Relaxed structures: Im-3m Fe(110) on F-43m AlSb(110)

9 cells of Fe(110) on 2 of AlSb(110), with [1-1-1] along [1-1-2]; the film is strained by +1.8% and +1.8% in the plane and −2.0% along its normal. The learned potential PET-MAD placed the film on the substrate, for up to three pairs of terminations. DFT then relaxed up to 6 Å on each side of the interface, with the rest of the substrate held and the rest of the film rigid, and the same atoms of each slab alone.

The interface (Al22Fe54Sb22), relaxed in r2SCAN+rVV10:
98
Lattice="4.3594 6.1652 0 -4.3594 6.1652 0 0 0 48" pbc="T T F"
Sb -2.184 7.9 6.913
Sb 2.175 7.9 6.913
Al -0.007 0.486 7.723
Al -0.007 6.652 7.723
Al -2.177 9.221 9.24
Al 2.182 9.221 9.24
Sb 0.002 4.606 9.379
Sb 0.002 10.772 9.379
Al -0.001 0.02 11.539
Al -0.001 6.186 11.539
Sb -2.178 7.736 11.493
Sb 2.181 7.736 11.493
Al -2.18 3.083 13.696
Al 2.18 3.083 13.696
Sb 0 4.624 13.696
Sb 0 10.789 13.696
Al 0 0 15.875
Al 0 6.165 15.875
Sb -2.18 7.707 15.875
Sb 2.18 7.707 15.875
Al -2.18 3.083 18.055
Al 2.18 3.083 18.055
Sb 0 4.624 18.055
Sb 0 10.789 18.055
Al 0 0 20.235
Al 0 6.165 20.235
Sb -2.18 7.707 20.235
Sb 2.18 7.707 20.235
Al -2.18 3.083 22.415
Al 2.18 3.083 22.415
Sb 0 4.624 22.415
Sb 0 10.789 22.415
Al -0.015 0.021 24.556
Al 0.023 6.146 24.607
Sb -2.175 7.666 24.578
Sb 2.185 7.708 24.568
Al -2.17 3.225 26.615
Sb -0.091 10.749 26.664
Sb 0.074 4.667 26.825
Al -2.219 9.133 26.79
Sb -2.315 7.476 28.958
Sb 1.753 8.423 29.044
Al 0.185 6.036 29.149
Al 0.511 11.28 29.179
Fe -0.823 3.024 30.998
Fe -1.705 5.736 31.035
Fe -0.351 7.885 30.998
Fe 0.206 0.439 31.103
Fe 3.124 4.504 31.054
Fe 2.127 6.966 31.079
Fe 1.128 9.903 31.114
Fe 1.618 2.533 31.176
Fe 0.657 4.977 31.261
Fe 1.627 8.51 33.045
Fe -0.314 1.68 33.075
Fe -1.277 4.402 33.078
Fe 2.6 5.778 33.103
Fe 0.165 6.487 33.082
Fe -2.242 7.15 33.056
Fe -0.791 9.214 33.069
Fe 0.662 11.271 33.051
Fe 1.147 3.717 33.157
Fe 1.143 9.891 35.048
Fe 0.176 0.298 35.061
Fe 1.631 2.342 35.08
Fe -0.801 3.042 35.069
Fe 3.087 4.404 35.073
Fe 0.653 5.105 35.078
Fe -1.766 5.779 35.058
Fe 2.107 7.154 35.067
Fe -0.312 7.837 35.062
Fe -0.311 1.669 37.048
Fe 1.142 3.724 37.048
Fe -1.28 4.409 37.048
Fe 2.595 5.779 37.048
Fe 0.173 6.464 37.048
Fe -2.249 7.149 37.048
Fe 1.626 8.519 37.048
Fe -0.796 9.204 37.048
Fe 0.657 11.259 37.048
Fe 0.173 0.299 39.027
Fe 1.626 2.354 39.027
Fe -0.796 3.039 39.027
Fe 3.079 4.409 39.027
Fe 0.657 5.094 39.027
Fe -1.765 5.779 39.027
Fe 2.111 7.149 39.027
Fe -0.311 7.834 39.027
Fe 1.142 9.889 39.027
Fe -0.311 1.669 41.006
Fe 1.142 3.724 41.006
Fe -1.28 4.409 41.006
Fe 2.595 5.779 41.006
Fe 0.173 6.464 41.006
Fe -2.249 7.149 41.006
Fe 1.626 8.519 41.006
Fe -0.796 9.204 41.006
Fe 0.657 11.259 41.006

The strained slab of Im-3m Fe(110) alone (Fe54), relaxed in r2SCAN+rVV10:
54
Lattice="4.3594 6.1652 0 -4.3594 6.1652 0 0 0 23.04" pbc="T T F"
Fe 0.165 0.271 6.585
Fe 1.618 2.326 6.585
Fe -0.804 3.011 6.585
Fe 3.071 4.381 6.585
Fe 0.649 5.066 6.585
Fe -1.773 5.751 6.585
Fe 2.102 7.121 6.585
Fe -0.32 7.806 6.585
Fe 1.133 9.861 6.585
Fe -0.32 1.641 8.538
Fe 1.133 3.696 8.538
Fe -1.289 4.381 8.538
Fe 2.587 5.751 8.538
Fe 0.165 6.436 8.538
Fe -2.257 7.121 8.538
Fe 1.618 8.491 8.538
Fe -0.804 9.176 8.538
Fe 0.649 11.231 8.538
Fe 0.165 0.271 10.526
Fe 1.618 2.326 10.526
Fe -0.804 3.011 10.526
Fe 3.071 4.381 10.526
Fe 0.649 5.066 10.526
Fe -1.773 5.751 10.526
Fe 2.102 7.121 10.526
Fe -0.32 7.806 10.526
Fe 1.133 9.861 10.526
Fe -0.32 1.641 12.509
Fe 1.133 3.696 12.509
Fe -1.289 4.381 12.509
Fe 2.587 5.751 12.509
Fe 0.165 6.436 12.509
Fe -2.257 7.121 12.509
Fe 1.618 8.491 12.509
Fe -0.804 9.176 12.509
Fe 0.649 11.231 12.509
Fe 0.165 0.271 14.488
Fe 1.618 2.326 14.488
Fe -0.804 3.011 14.488
Fe 3.071 4.381 14.488
Fe 0.649 5.066 14.488
Fe -1.773 5.751 14.488
Fe 2.102 7.121 14.488
Fe -0.32 7.806 14.488
Fe 1.133 9.861 14.488
Fe -0.32 1.641 16.467
Fe 1.133 3.696 16.467
Fe -1.289 4.381 16.467
Fe 2.587 5.751 16.467
Fe 0.165 6.436 16.467
Fe -2.257 7.121 16.467
Fe 1.618 8.491 16.467
Fe -0.804 9.176 16.467
Fe 0.649 11.231 16.467
